Relaxed crystal structures

NaBaYF6 (P3), relaxed in r2SCAN:
{"group": "P3", "cell": {"a": 6.281, "c": 3.741}, "sites": [["Na", "1a", 0, 0, 0], ["Y", "1b", "1/3", "2/3", 0.2945], ["Ba", "1c", "2/3", "1/3", 0.7807], ["F", "3d", 0.3586, 0.3203, 0.2842], ["F", "3d", 0.114, 0.4095, 0.7946]]}
